Relaxed structures from a DFT study of Si substituting for Co at the coincidence interface of Si-terminated CoSi2(111) with N-terminated WC-type TaN(0001)

They can include metastable forms and reference structures, such as a clean host or a free molecule. Learned potentials proposed many of the starting structures, and made any amorphous part.

A periodic cell (Co34N48Si71Ta36), relaxed in r2SCAN with the first 45 atoms held:
189
Lattice="9.3964 3.255 0 -7.5171 6.51 0 -0.7754 0.2275 25.0582" pbc="T T T"
Ta 1.243 6.477 20.294
Ta -1.62 7.061 20.345
Ta -4.402 7.584 20.32
Ta 0.317 9.251 20.282
Ta 0.34 1.654 20.4
Ta -2.516 2.176 20.389
Ta 5.021 3.206 20.403
Ta 2.19 3.766 20.399
Ta -0.641 4.386 20.411
Ta -3.502 4.877 20.402
Ta -6.312 5.417 20.385
Ta 4.037 5.917 20.4
N -1.221 1.073 21.616
N 5.325 4.849 21.649
N 1.466 8.096 21.562
N -2.223 3.815 21.657
N -5.101 4.271 21.656
N -0.349 6.086 21.668
N -5.903 7.038 21.727
N -1.121 8.677 21.718
N 3.455 2.626 21.77
N 0.604 3.313 21.799
N 2.375 5.402 21.755
N -3.159 6.54 21.75
Si 0.085 7.573 22.545
Si -4.241 7.507 22.83
Si 1.646 4.193 22.98
Si -0.588 0.895 23.198
Si -2.207 4.074 23.346
Si 5.314 4.475 23.313
Si 3.679 7.435 23.266
Co -2.213 6.383 23.612
Co -6.064 6.495 23.664
Co 6.92 2.899 23.793
Co 3.489 3.047 23.754
Co 1.75 6.306 23.801
Co -0.223 3.015 23.899
Co -4.011 3.235 24.411
Si -0.274 5.268 24.539
Si -4.089 5.486 24.519
Si 1.522 8.485 24.531
Si -2.158 1.924 24.7
Si 1.625 2.029 24.684
Si 3.479 5.184 24.723
Si -2.314 8.387 24.719
Si -1.394 6.033 0.984
Si -5.223 6.071 0.987
Si 2.331 6.054 1.03
Si 0.399 9.261 1.046
Si 0.458 2.785 1.104
Si 4.193 2.794 1.089
Si 6.044 5.938 1.456
Co -3.306 4.923 1.695
Co 0.444 4.965 1.777
Co 2.312 8.23 1.761
Co -1.424 1.647 1.893
Co 2.333 1.678 1.858
Co 4.142 4.922 1.934
Co -1.474 8.172 1.866
Si 0.461 0.603 2.647
Si -1.411 3.869 2.621
Si -3.337 7.078 2.615
Si 0.443 7.126 2.57
Si 4.158 7.154 2.619
Si 2.27 3.845 2.655
Si 6.059 3.8 2.7
Si 2.287 1.693 4.148
Si -3.329 4.939 4.075
Si 0.424 4.941 4.104
Si 2.317 8.231 4.104
Si -1.47 1.66 4.188
Si 4.15 4.944 4.209
Si -1.474 8.209 4.161
Co 0.448 7.132 4.84
Co -1.459 3.83 4.907
Co -3.368 7.11 4.898
Co 4.2 7.149 4.903
Co 0.422 0.619 4.966
Co 2.262 3.843 4.954
Co 6.024 3.865 4.991
Si -1.441 6.036 5.508
Si 2.308 6.051 5.63
Si 4.151 2.78 5.719
Si -5.24 6.039 5.721
Si 6.046 6.032 5.737
Si 0.409 9.291 5.672
Si 0.406 2.768 5.761
Si 0.461 7.182 7.114
Si -1.464 3.801 7.175
Si 2.283 3.853 7.212
Si 4.15 7.126 7.172
Si -3.407 7.189 7.155
Si 0.371 0.631 7.254
Si 6.011 3.882 7.271
Co -1.461 6.105 7.734
Co 2.335 6.039 7.924
Co 0.381 9.294 7.982
Co -3.387 2.805 8.146
Co 4.101 2.78 8.109
Co -5.274 6.04 8.114
Co 0.382 2.811 8.228
Si -3.279 5.03 8.304
Si 0.396 5.067 8.401
Si 2.245 1.679 8.743
Si -1.506 8.174 8.722
Si 2.204 8.136 8.794
Si -1.51 1.634 8.864
Si 4.107 4.934 8.857
Si -1.576 5.911 10.006
Si 2.181 5.874 10.191
Si 0.294 9.139 10.217
Si 4.173 2.776 10.373
Co -3.535 4.743 10.402
Si 5.954 5.725 10.401
Si -5.512 5.971 10.37
Si 0.45 2.367 10.515
Co 0.214 4.594 10.5
Co -1.527 8.014 11.024
Co 1.989 7.927 11.149
Co -1.533 1.418 11.194
Co 4.002 4.935 11.375
Si -1.737 3.775 11.546
Si 0.115 6.542 11.631
Si -3.293 6.625 11.588
Si 4.15 7.169 11.629
Si 2.451 1.717 11.962
Si 5.991 3.628 11.98
Si 1.518 4.176 12.141
Si -7.493 6.611 12.265
N -6.04 7.142 13.146
N 1.625 8.263 13.133
N -1.292 8.743 13.101
N -1.208 1.065 13.179
N -2.131 3.816 13.234
N 5.281 4.753 13.153
N 2.45 5.26 13.181
N -0.276 6.039 13.247
N 3.307 2.592 13.295
N -5.025 4.305 13.279
N -3.171 6.477 13.289
N 0.661 3.286 13.359
Ta -2.516 2.156 14.496
Ta 4.943 3.196 14.546
Ta -3.454 4.845 14.533
Ta 4.057 5.9 14.511
Ta 1.282 6.54 14.514
Ta -1.575 7.07 14.51
Ta 0.289 9.216 14.518
Ta 0.287 1.669 14.61
Ta -0.628 4.373 14.563
Ta -6.251 5.407 14.563
Ta -4.419 7.54 14.618
Ta 2.195 3.76 14.674
N -1.282 1.089 16.016
N -2.202 3.783 16.011
N -5.025 4.305 16.009
N 5.307 4.86 16.005
N 2.505 5.423 16.033
N -0.315 5.982 16.002
N -3.14 6.486 16.022
N 1.56 8.137 16.002
N -1.274 8.674 16.002
N 3.432 2.676 16.073
N 0.605 3.261 16.081
N -5.986 7.044 16.058
Ta 1.241 6.505 17.431
Ta -1.582 7.044 17.437
Ta 0.296 9.222 17.427
Ta 0.29 1.627 17.485
Ta -2.526 2.168 17.455
Ta 5.001 3.246 17.465
Ta 2.179 3.79 17.501
Ta -0.65 4.34 17.475
Ta -3.463 4.863 17.463
Ta -6.279 5.41 17.458
Ta 4.063 5.952 17.463
Ta -4.404 7.574 17.473
N 1.551 8.131 18.845
N -1.262 1.103 18.883
N 3.444 2.704 18.908
N 0.609 3.267 18.926
N -2.214 3.804 18.918
N -5.043 4.322 18.91
N 5.314 4.864 18.912
N 2.495 5.407 18.891
N -0.339 5.973 18.87
N -3.153 6.488 18.886
N -5.98 7.038 18.903
N -1.266 8.671 18.867

A periodic cell (Co34N48Si71Ta36), relaxed in r2SCAN with the first 45 atoms held:
189
Lattice="9.3964 3.255 0 -7.5171 6.51 0 -0.7754 0.2275 25.0582" pbc="T T T"
Ta 1.243 6.477 20.294
Ta -1.62 7.061 20.345
Ta -4.402 7.584 20.32
Ta 0.317 9.251 20.282
Ta 0.34 1.654 20.4
Ta -2.516 2.176 20.389
Ta 5.021 3.206 20.403
Ta 2.19 3.766 20.399
Ta -0.641 4.386 20.411
Ta -3.502 4.877 20.402
Ta -6.312 5.417 20.385
Ta 4.037 5.917 20.4
N -1.221 1.073 21.616
N 5.325 4.849 21.649
N 1.466 8.096 21.562
N -2.223 3.815 21.657
N -5.101 4.271 21.656
N -0.349 6.086 21.668
N -5.903 7.038 21.727
N -1.121 8.677 21.718
N 3.455 2.626 21.77
N 0.604 3.313 21.799
N 2.375 5.402 21.755
N -3.159 6.54 21.75
Si 0.085 7.573 22.545
Si -4.241 7.507 22.83
Si 1.646 4.193 22.98
Si -0.588 0.895 23.198
Si -2.207 4.074 23.346
Si 5.314 4.475 23.313
Si 3.679 7.435 23.266
Co -2.213 6.383 23.612
Co -6.064 6.495 23.664
Co 6.92 2.899 23.793
Co 3.489 3.047 23.754
Co 1.75 6.306 23.801
Co -0.223 3.015 23.899
Co -4.011 3.235 24.411
Si -0.274 5.268 24.539
Si -4.089 5.486 24.519
Si 1.522 8.485 24.531
Si -2.158 1.924 24.7
Si 1.625 2.029 24.684
Si 3.479 5.184 24.723
Si -2.314 8.387 24.719
Si -1.388 6.04 0.986
Si -5.216 6.082 0.991
Si 2.338 6.066 1.028
Si 0.402 9.269 1.047
Si 0.466 2.795 1.105
Si 4.199 2.806 1.091
Si 6.056 5.956 1.46
Co -3.299 4.941 1.704
Co 0.455 4.976 1.778
Co 2.316 8.242 1.762
Co -1.416 1.658 1.893
Co 2.342 1.691 1.865
Co 4.152 4.94 1.927
Co -1.47 8.182 1.868
Si 0.47 0.616 2.647
Si -1.4 3.884 2.622
Si -3.329 7.096 2.63
Si 0.449 7.138 2.571
Si 4.166 7.17 2.624
Si 6.066 3.813 2.7
Si 2.282 3.861 2.661
Si -3.314 4.965 4.085
Si 0.442 4.959 4.107
Si 2.328 8.254 4.106
Si -1.458 1.681 4.189
Si 2.301 1.717 4.16
Si 4.165 4.972 4.201
Si -1.46 8.228 4.164
Co 0.462 7.153 4.842
Co -1.438 3.853 4.905
Co -3.353 7.141 4.922
Co 4.209 7.18 4.904
Co 0.434 0.641 4.966
Co 2.286 3.868 4.965
Co 6.032 3.885 4.988
Si -1.427 6.058 5.516
Si 2.321 6.075 5.637
Si -3.336 2.804 5.721
Si -5.226 6.075 5.74
Si 0.424 9.314 5.669
Si 0.428 2.787 5.767
Si 4.164 2.804 5.75
Si 0.475 7.209 7.117
Si -1.435 3.834 7.171
Si 2.292 3.861 7.229
Si -3.4 7.245 7.2
Si 4.168 7.179 7.168
Si 0.408 0.657 7.267
Si 6.036 3.899 7.261
Co -1.436 6.135 7.74
Co 2.353 6.079 7.935
Co 0.403 9.318 7.975
Co -3.357 2.85 8.104
Co -5.249 6.077 8.135
Co 0.414 2.82 8.217
Co 4.126 2.834 8.177
Si -3.256 5.073 8.303
Si 0.409 5.078 8.413
Si 4.154 4.986 8.69
Si -1.489 8.201 8.738
Si -1.493 1.663 8.836
Si 2.235 8.188 8.798
Si 2.297 1.715 8.949
Si -1.561 5.93 10.022
Si 2.123 5.888 10.187
Si 0.322 9.155 10.202
Co -3.527 4.783 10.397
Si 5.972 5.764 10.357
Si -5.477 6.098 10.392
Si 0.399 2.366 10.484
Si 4.121 2.766 10.486
Co 0.239 4.594 10.518
Co -1.499 8.037 11.05
Co 1.997 7.956 11.138
Co -1.55 1.448 11.167
Co 2.42 1.641 11.541
Si -1.742 3.807 11.552
Si 0.148 6.531 11.648
Si -3.309 6.7 11.593
Si 4.174 7.294 11.611
Si 3.919 4.964 11.824
Si 6.103 3.597 12.001
Si 1.622 3.834 12.099
Si -7.473 6.616 12.274
N 5.254 4.74 13.121
N 2.527 5.204 13.109
N 1.61 8.238 13.147
N -1.284 8.727 13.117
N -1.236 1.047 13.154
N -2.145 3.807 13.238
N -0.265 6.027 13.249
N -6.076 7.088 13.191
N 3.281 2.646 13.258
N -5.022 4.281 13.293
N -3.156 6.46 13.275
N 0.632 3.278 13.388
Ta -2.518 2.153 14.513
Ta 4.939 3.189 14.55
Ta -3.45 4.847 14.534
Ta 1.284 6.524 14.51
Ta -1.582 7.063 14.511
Ta -4.44 7.567 14.527
Ta 0.281 9.204 14.523
Ta 0.281 1.657 14.606
Ta -0.63 4.365 14.566
Ta -6.259 5.398 14.558
Ta 4.064 5.907 14.568
Ta 2.184 3.764 14.671
N -1.287 1.083 16.02
N -2.205 3.777 16.012
N -5.023 4.306 16.018
N 5.309 4.854 16.023
N 2.505 5.42 16.046
N -0.314 5.978 16.002
N -3.15 6.49 16.003
N -5.981 7.045 16.038
N 1.555 8.129 15.998
N -1.278 8.667 16.004
N 3.425 2.672 16.055
N 0.601 3.254 16.083
Ta 1.238 6.503 17.433
Ta -1.587 7.04 17.433
Ta 0.294 9.217 17.428
Ta 0.29 1.623 17.482
Ta -2.526 2.165 17.462
Ta 4.997 3.241 17.465
Ta 2.177 3.786 17.5
Ta -0.651 4.338 17.476
Ta -3.464 4.865 17.461
Ta -6.28 5.411 17.454
Ta 4.062 5.951 17.475
Ta -4.405 7.572 17.453
N 1.551 8.129 18.844
N -1.261 1.101 18.884
N 3.441 2.7 18.904
N 0.608 3.265 18.926
N -2.215 3.804 18.919
N -5.043 4.324 18.911
N 5.313 4.861 18.915
N 2.493 5.404 18.894
N -0.34 5.972 18.87
N -3.156 6.489 18.881
N -5.978 7.038 18.898
N -1.268 8.669 18.867

A periodic cell (Co34N48Si71Ta36), relaxed in r2SCAN with the first 45 atoms held:
189
Lattice="9.3964 3.255 0 -7.5171 6.51 0 -0.7754 0.2275 25.0582" pbc="T T T"
Ta 1.243 6.477 20.294
Ta -1.62 7.061 20.345
Ta -4.402 7.584 20.32
Ta 0.317 9.251 20.282
Ta 0.34 1.654 20.4
Ta -2.516 2.176 20.389
Ta 5.021 3.206 20.403
Ta 2.19 3.766 20.399
Ta -0.641 4.386 20.411
Ta -3.502 4.877 20.402
Ta -6.312 5.417 20.385
Ta 4.037 5.917 20.4
N -1.221 1.073 21.616
N 5.325 4.849 21.649
N 1.466 8.096 21.562
N -2.223 3.815 21.657
N -5.101 4.271 21.656
N -0.349 6.086 21.668
N -5.903 7.038 21.727
N -1.121 8.677 21.718
N 3.455 2.626 21.77
N 0.604 3.313 21.799
N 2.375 5.402 21.755
N -3.159 6.54 21.75
Si 0.085 7.573 22.545
Si -4.241 7.507 22.83
Si 1.646 4.193 22.98
Si -0.588 0.895 23.198
Si -2.207 4.074 23.346
Si 5.314 4.475 23.313
Si 3.679 7.435 23.266
Co -2.213 6.383 23.612
Co -6.064 6.495 23.664
Co 6.92 2.899 23.793
Co 3.489 3.047 23.754
Co 1.75 6.306 23.801
Co -0.223 3.015 23.899
Co -4.011 3.235 24.411
Si -0.274 5.268 24.539
Si -4.089 5.486 24.519
Si 1.522 8.485 24.531
Si -2.158 1.924 24.7
Si 1.625 2.029 24.684
Si 3.479 5.184 24.723
Si -2.314 8.387 24.719
Si -1.382 6.024 0.986
Si 2.341 6.044 1.033
Si -5.21 6.064 0.991
Si 0.409 9.252 1.048
Si 0.471 2.774 1.108
Si 4.204 2.785 1.092
Si 6.065 5.926 1.457
Co -3.292 4.913 1.697
Co 0.459 4.953 1.783
Co 2.324 8.22 1.761
Co -1.406 1.637 1.9
Co 2.349 1.668 1.866
Co 4.158 4.913 1.932
Co -1.461 8.16 1.868
Si 0.48 0.59 2.647
Si -1.393 3.858 2.635
Si -3.319 7.065 2.629
Si 0.456 7.114 2.578
Si 4.175 7.144 2.618
Si 2.289 3.833 2.665
Si 6.076 3.786 2.702
Si -3.297 4.92 4.084
Si 0.455 4.917 4.119
Si 2.34 8.209 4.107
Si -1.444 1.647 4.196
Si 2.322 1.667 4.163
Si 4.181 4.921 4.208
Si -1.448 8.178 4.166
Co 0.475 7.102 4.849
Co -1.423 3.818 4.928
Co -3.332 7.08 4.917
Co 4.224 7.127 4.897
Co 0.447 0.6 4.962
Co 2.308 3.815 4.971
Co 6.05 3.839 4.989
Si -1.412 6.018 5.581
Si 2.34 6.02 5.636
Si -5.211 6.016 5.723
Si 6.075 6.014 5.724
Si 0.441 9.263 5.666
Si 0.448 2.745 5.776
Si 4.187 2.742 5.751
Si 0.503 7.129 7.117
Si -1.417 3.783 7.197
Si 2.345 3.784 7.247
Si -3.38 7.143 7.184
Si 4.188 7.095 7.17
Si 0.425 0.608 7.253
Si 6.048 3.857 7.257
Co -1.411 6.071 7.845
Co 2.377 5.997 7.931
Co 0.428 9.259 7.963
Co -3.343 2.772 8.113
Co -5.252 6.009 8.096
Co 4.182 2.722 8.168
Co 0.446 2.759 8.222
Si -3.273 4.994 8.344
Si 0.464 4.997 8.448
Si -1.429 8.162 8.645
Si -1.464 1.616 8.827
Si 4.166 4.889 8.844
Si 2.256 8.096 8.785
Si 2.316 1.622 8.937
Si -1.463 5.705 10.085
Si 2.287 5.83 10.192
Si 0.383 9.138 10.172
Si 4.103 2.696 10.445
Si 6.01 5.734 10.353
Si -5.473 5.956 10.358
Si 0.423 2.29 10.5
Co -3.454 4.714 10.453
Co 0.39 4.487 10.558
Co 2.002 7.899 11.147
Co -1.533 1.37 11.166
Co 4.101 4.918 11.317
Si -1.402 7.952 11.305
Co 2.401 1.498 11.495
Si -1.653 3.681 11.581
Si -3.388 6.576 11.601
Si 4.162 7.15 11.631
Si 0.39 6.306 11.729
Si 5.991 3.787 11.986
Si 1.908 3.798 12.199
Si -7.464 6.592 12.265
N -1.292 8.757 12.984
N -1.212 1.048 13.158
N 3.217 2.71 13.202
N -2.135 3.799 13.242
N 5.272 4.81 13.183
N 2.45 5.265 13.222
N -6.062 7.081 13.174
N 1.616 8.238 13.151
N -5.021 4.298 13.281
N -0.297 6.027 13.272
N -3.151 6.484 13.278
N 0.651 3.297 13.374
Ta -2.518 2.151 14.511
Ta 4.924 3.209 14.523
Ta -3.449 4.855 14.53
Ta 4.049 5.915 14.532
Ta 1.275 6.543 14.524
Ta -1.592 7.068 14.527
Ta -4.443 7.588 14.52
Ta 0.276 9.211 14.509
Ta 0.285 1.663 14.588
Ta -0.632 4.365 14.564
Ta -6.252 5.409 14.557
Ta 2.165 3.786 14.701
N -1.285 1.085 16.012
N -2.208 3.784 16.015
N -5.023 4.314 16.015
N 5.3 4.859 16.006
N -0.323 5.983 16.009
N -3.154 6.5 15.998
N -5.977 7.055 16.03
N 1.554 8.144 15.999
N -1.284 8.679 15.997
N 3.427 2.685 16.053
N 0.593 3.259 16.09
N 2.5 5.436 16.052
Ta 1.235 6.511 17.438
Ta -1.59 7.049 17.436
Ta 0.291 9.224 17.423
Ta 0.288 1.626 17.48
Ta -2.529 2.168 17.457
Ta 4.995 3.247 17.458
Ta 2.175 3.792 17.507
Ta -0.655 4.342 17.479
Ta -3.467 4.87 17.459
Ta -6.28 5.418 17.452
Ta 4.06 5.958 17.469
Ta -4.406 7.579 17.451
N 1.55 8.135 18.844
N -1.263 1.103 18.882
N 3.442 2.703 18.904
N 0.605 3.267 18.928
N -2.217 3.806 18.918
N -5.044 4.327 18.91
N 5.312 4.864 18.912
N 2.494 5.409 18.895
N -0.343 5.976 18.872
N -3.158 6.493 18.881
N -5.979 7.042 18.897
N -1.27 8.674 18.866

A periodic cell (Co34N48Si71Ta36), relaxed in r2SCAN with the first 45 atoms held:
189
Lattice="9.3964 3.255 0 -7.5171 6.51 0 -0.7754 0.2275 25.0582" pbc="T T T"
Ta 1.243 6.477 20.294
Ta -1.62 7.061 20.345
Ta -4.402 7.584 20.32
Ta 0.317 9.251 20.282
Ta 0.34 1.654 20.4
Ta -2.516 2.176 20.389
Ta 5.021 3.206 20.403
Ta 2.19 3.766 20.399
Ta -0.641 4.386 20.411
Ta -3.502 4.877 20.402
Ta -6.312 5.417 20.385
Ta 4.037 5.917 20.4
N -1.221 1.073 21.616
N 5.325 4.849 21.649
N 1.466 8.096 21.562
N -2.223 3.815 21.657
N -5.101 4.271 21.656
N -0.349 6.086 21.668
N -5.903 7.038 21.727
N -1.121 8.677 21.718
N 3.455 2.626 21.77
N 0.604 3.313 21.799
N 2.375 5.402 21.755
N -3.159 6.54 21.75
Si 0.085 7.573 22.545
Si -4.241 7.507 22.83
Si 1.646 4.193 22.98
Si -0.588 0.895 23.198
Si -2.207 4.074 23.346
Si 5.314 4.475 23.313
Si 3.679 7.435 23.266
Co -2.213 6.383 23.612
Co -6.064 6.495 23.664
Co 6.92 2.899 23.793
Co 3.489 3.047 23.754
Co 1.75 6.306 23.801
Co -0.223 3.015 23.899
Co -4.011 3.235 24.411
Si -0.274 5.268 24.539
Si -4.089 5.486 24.519
Si 1.522 8.485 24.531
Si -2.158 1.924 24.7
Si 1.625 2.029 24.684
Si 3.479 5.184 24.723
Si -2.314 8.387 24.719
Si -1.388 6.024 0.985
Si 2.337 6.048 1.031
Si -5.216 6.066 0.989
Si 0.405 9.251 1.046
Si 0.465 2.776 1.107
Si 4.2 2.788 1.093
Si 6.055 5.927 1.456
Co -3.3 4.913 1.696
Co 0.454 4.956 1.779
Co 2.321 8.223 1.761
Co -1.413 1.635 1.894
Co 2.343 1.674 1.866
Co 4.15 4.916 1.936
Co -1.466 8.16 1.868
Si -1.4 3.858 2.622
Si -3.327 7.066 2.62
Si 0.454 7.116 2.579
Si 4.167 7.144 2.63
Si 0.474 0.592 2.651
Si 2.283 3.838 2.668
Si 6.069 3.788 2.698
Si -3.315 4.917 4.081
Si 0.442 4.921 4.108
Si 2.332 8.212 4.102
Si -1.447 1.641 4.188
Si 2.307 1.688 4.164
Si 4.166 4.93 4.215
Si -1.457 8.185 4.165
Co -1.437 3.807 4.91
Co -3.355 7.086 4.907
Co 0.472 7.105 4.85
Co 4.208 7.131 4.918
Co 0.445 0.601 4.967
Co 2.285 3.839 4.98
Co 6.042 3.845 4.983
Si -1.427 6.016 5.509
Si 4.172 2.755 5.734
Si -5.222 6.021 5.74
Si 2.327 6.029 5.683
Si 6.062 6.01 5.73
Si 0.429 9.27 5.66
Si 0.436 2.749 5.769
Si 0.471 7.142 7.12
Si -1.43 3.768 7.181
Si 4.172 7.09 7.183
Si -3.395 7.165 7.174
Si 0.42 0.624 7.25
Si 2.316 3.82 7.251
Si 6.028 3.851 7.263
Co -1.434 6.059 7.734
Co 2.353 6.031 8.03
Co 0.414 9.278 7.954
Co 4.148 2.743 8.105
Co -3.364 2.781 8.128
Co 0.433 2.759 8.234
Co -5.268 6.011 8.157
Si -3.265 5.003 8.304
Si 0.404 5.01 8.447
Si -1.475 8.132 8.715
Si 2.226 8.167 8.695
Si -1.479 1.622 8.824
Si 2.33 1.657 8.947
Si 4.165 4.87 8.867
Si -1.537 5.826 9.98
Si 0.303 9.15 10.169
Si 2.246 5.666 10.272
Si 4.181 2.644 10.414
Co -3.476 4.709 10.408
Si 6.031 5.692 10.359
Si -5.372 6.02 10.421
Si 0.462 2.314 10.506
Co 0.316 4.498 10.554
Co -1.421 7.935 11.02
Co -1.514 1.384 11.168
Co 4.136 4.885 11.349
Si 1.955 7.826 11.326
Co 2.45 1.538 11.514
Si -1.693 3.734 11.569
Si -3.23 6.652 11.588
Si 4.305 7.109 11.642
Si 0.032 6.313 11.693
Si 6.01 3.598 11.964
Si 0.1 0.28 12.245
Si 1.877 3.809 12.197
N 5.299 4.768 13.135
N 1.638 8.286 13.063
N -1.289 8.738 13.093
N -1.214 1.083 13.177
N 3.232 2.707 13.213
N -2.134 3.808 13.245
N 2.442 5.26 13.227
N -6.032 7.103 13.212
N -5.028 4.294 13.282
N -0.32 5.995 13.312
N -3.149 6.468 13.281
N 0.648 3.292 13.383
Ta -2.523 2.154 14.499
Ta 4.934 3.21 14.521
Ta -3.455 4.857 14.536
Ta 4.054 5.903 14.519
Ta 1.279 6.523 14.518
Ta -1.591 7.081 14.524
Ta -4.437 7.587 14.525
Ta 0.287 9.214 14.501
Ta 0.289 1.666 14.614
Ta -0.63 4.358 14.582
Ta -6.253 5.408 14.55
Ta 2.167 3.781 14.705
N -1.285 1.084 16.015
N -2.211 3.783 16.017
N -5.026 4.312 16.009
N 5.301 4.862 16.005
N 2.501 5.434 16.048
N -0.32 5.981 16.011
N -3.151 6.498 16.002
N -5.974 7.051 16.035
N 1.558 8.137 15.998
N -1.276 8.683 15.992
N 3.429 2.682 16.059
N 0.597 3.257 16.101
Ta 1.237 6.51 17.436
Ta -1.588 7.048 17.435
Ta 0.294 9.223 17.421
Ta 0.289 1.625 17.486
Ta -2.529 2.168 17.456
Ta 4.997 3.248 17.458
Ta 2.177 3.792 17.509
Ta -0.655 4.342 17.483
Ta -3.467 4.869 17.459
Ta -6.28 5.415 17.451
Ta 4.061 5.957 17.466
Ta -4.403 7.578 17.453
N 1.551 8.134 18.844
N -1.264 1.102 18.883
N 3.443 2.703 18.905
N 0.606 3.267 18.93
N -2.217 3.805 18.92
N -5.044 4.326 18.909
N 5.312 4.864 18.912
N 2.494 5.409 18.894
N -0.342 5.976 18.872
N -3.156 6.493 18.882
N -5.977 7.04 18.898
N -1.268 8.674 18.865

A periodic cell (Co34N48Si71Ta36), relaxed in r2SCAN with the first 45 atoms held:
189
Lattice="9.3964 3.255 0 -7.5171 6.51 0 -0.7754 0.2275 25.0582" pbc="T T T"
Ta 1.243 6.477 20.294
Ta -1.62 7.061 20.345
Ta -4.402 7.584 20.32
Ta 0.317 9.251 20.282
Ta 0.34 1.654 20.4
Ta -2.516 2.176 20.389
Ta 5.021 3.206 20.403
Ta 2.19 3.766 20.399
Ta -0.641 4.386 20.411
Ta -3.502 4.877 20.402
Ta -6.312 5.417 20.385
Ta 4.037 5.917 20.4
N -1.221 1.073 21.616
N 5.325 4.849 21.649
N 1.466 8.096 21.562
N -2.223 3.815 21.657
N -5.101 4.271 21.656
N -0.349 6.086 21.668
N -5.903 7.038 21.727
N -1.121 8.677 21.718
N 3.455 2.626 21.77
N 0.604 3.313 21.799
N 2.375 5.402 21.755
N -3.159 6.54 21.75
Si 0.085 7.573 22.545
Si -4.241 7.507 22.83
Si 1.646 4.193 22.98
Si -0.588 0.895 23.198
Si -2.207 4.074 23.346
Si 5.314 4.475 23.313
Si 3.679 7.435 23.266
Co -2.213 6.383 23.612
Co -6.064 6.495 23.664
Co 6.92 2.899 23.793
Co 3.489 3.047 23.754
Co 1.75 6.306 23.801
Co -0.223 3.015 23.899
Co -4.011 3.235 24.411
Si -0.274 5.268 24.539
Si -4.089 5.486 24.519
Si 1.522 8.485 24.531
Si -2.158 1.924 24.7
Si 1.625 2.029 24.684
Si 3.479 5.184 24.723
Si -2.314 8.387 24.719
Si -1.429 6.04 0.993
Si -5.256 6.081 0.991
Si 2.296 6.064 1.031
Si 0.427 2.8 1.105
Si 4.165 2.8 1.095
Si 7.88 2.763 1.052
Si 5.978 5.956 1.459
Co -3.353 4.938 1.704
Co 0.405 4.977 1.785
Co 2.269 8.242 1.763
Co -1.475 1.676 1.882
Co 2.297 1.692 1.867
Co 4.091 4.927 1.939
Co -1.509 8.178 1.873
Si 0.409 0.62 2.632
Si -1.464 3.892 2.627
Si -3.378 7.091 2.627
Si 0.401 7.134 2.595
Si 4.101 7.163 2.632
Si 6.012 3.811 2.695
Si 2.219 3.859 2.673
Si -3.423 4.96 4.097
Si 0.338 4.967 4.12
Si 2.225 8.246 4.11
Si -1.554 1.696 4.185
Si 2.215 1.721 4.169
Si 4.061 4.959 4.218
Si -1.544 8.222 4.175
Co 0.332 0.644 4.939
Co -1.556 3.867 4.91
Co -3.435 7.133 4.91
Co 0.364 7.148 4.877
Co 4.083 7.152 4.915
Co 2.176 3.878 4.974
Co 5.944 3.887 4.975
Si -1.529 6.06 5.594
Si 4.063 2.805 5.728
Si -5.324 6.062 5.688
Si 2.2 6.06 5.717
Si 5.943 6.058 5.732
Si 0.327 9.313 5.67
Si 0.308 2.799 5.752
Si 0.27 0.672 7.24
Si -1.584 3.849 7.183
Si 2.143 3.885 7.246
Si 3.991 7.133 7.197
Si -3.504 7.224 7.187
Si 0.325 7.187 7.158
Si 5.889 3.916 7.257
Co -1.557 6.099 7.851
Co -5.389 6.065 8.007
Co 0.27 9.338 7.964
Co 3.992 2.843 8.085
Co 2.142 6.054 8.07
Co 5.867 6.086 8.107
Co 0.258 2.834 8.153
Si -3.432 5.053 8.334
Si 0.248 5.022 8.628
Si -1.619 8.245 8.703
Si -1.633 1.708 8.817
Si 2.104 8.233 8.787
Si 2.143 1.707 8.852
Si 3.961 4.964 8.882
Si -1.659 6.079 10.117
Si 0.218 9.279 10.199
Si 5.78 5.829 10.343
Si -5.526 6.03 10.269
Si 2.086 6.072 10.332
Si 0.26 2.679 10.438
Si 3.921 2.828 10.381
Co -3.561 4.83 10.449
Co -1.702 8.208 10.964
Co -1.679 1.596 11.125
Co 1.995 8.209 11.142
Co 2.155 1.569 11.174
Co 3.825 5.048 11.395
Si 0.13 5.093 11.415
Si -1.937 3.805 11.578
Si -3.463 6.805 11.582
Si 4.082 7.28 11.62
Si 5.863 3.788 11.837
Si 0.195 0.545 11.99
Si 0.064 7.617 12.224
Si 2.206 3.602 12.254
N -0.189 6.019 13
N -1.206 8.668 13.035
N -1.152 1.061 13.132
N 1.541 8.108 13.133
N 5.332 4.736 13.195
N 2.566 5.249 13.207
N -6.026 7.108 13.191
N 0.749 3.315 13.33
N -2.142 3.832 13.268
N -5.018 4.308 13.276
N -3.165 6.508 13.25
N 3.359 2.732 13.352
Ta -2.479 2.154 14.491
Ta -0.593 4.354 14.541
Ta -3.449 4.867 14.529
Ta -6.274 5.407 14.516
Ta 4.093 5.908 14.521
Ta 1.312 6.471 14.51
Ta -1.581 7.033 14.51
Ta -4.413 7.578 14.546
Ta 0.326 9.224 14.516
Ta 0.315 1.666 14.58
Ta 4.999 3.19 14.564
Ta 2.212 3.783 14.733
N -1.26 1.084 16.003
N -2.186 3.784 16
N -5.016 4.32 16.002
N 5.333 4.854 16.009
N -0.303 5.96 16.001
N -3.134 6.493 15.996
N -5.965 7.044 16.023
N 1.568 8.126 15.989
N -1.248 8.653 16.005
N 3.459 2.682 16.083
N 0.612 3.256 16.087
N 2.532 5.431 16.056
Ta -6.269 5.412 17.442
Ta 1.25 6.503 17.433
Ta -1.573 7.038 17.433
Ta 0.31 9.217 17.423
Ta 0.303 1.622 17.476
Ta -2.511 2.167 17.453
Ta 5.017 3.242 17.47
Ta 2.192 3.788 17.517
Ta -0.641 4.336 17.472
Ta -3.456 4.865 17.455
Ta 4.078 5.956 17.467
Ta -4.393 7.573 17.456
N 1.559 8.13 18.841
N -1.253 1.101 18.88
N 3.452 2.7 18.909
N 0.612 3.264 18.926
N -2.209 3.804 18.915
N -5.038 4.325 18.907
N 5.322 4.864 18.913
N 2.502 5.409 18.895
N -0.334 5.971 18.869
N -3.15 6.488 18.88
N -5.973 7.038 18.895
N -1.258 8.667 18.866
